Relaxed crystal structures

K2Mg3S4 (P2/c), relaxed in r2SCAN:
{"group": "P2/c", "cell": {"a": 7.358, "b": 6.026, "c": 11.069, "beta": 112.09}, "sites": [["K", "2a", 0, 0, 0], ["K", "2e", 0, 0.5026, 0.25], ["Mg", "2f", 0.5, 0.7507, 0.25], ["Mg", "4g", 0.4995, 0.2501, 0.029], ["S", "4g", 0.2918, 0.0335, 0.833], ["S", "4g", 0.2916, 0.4651, 0.5627]]}
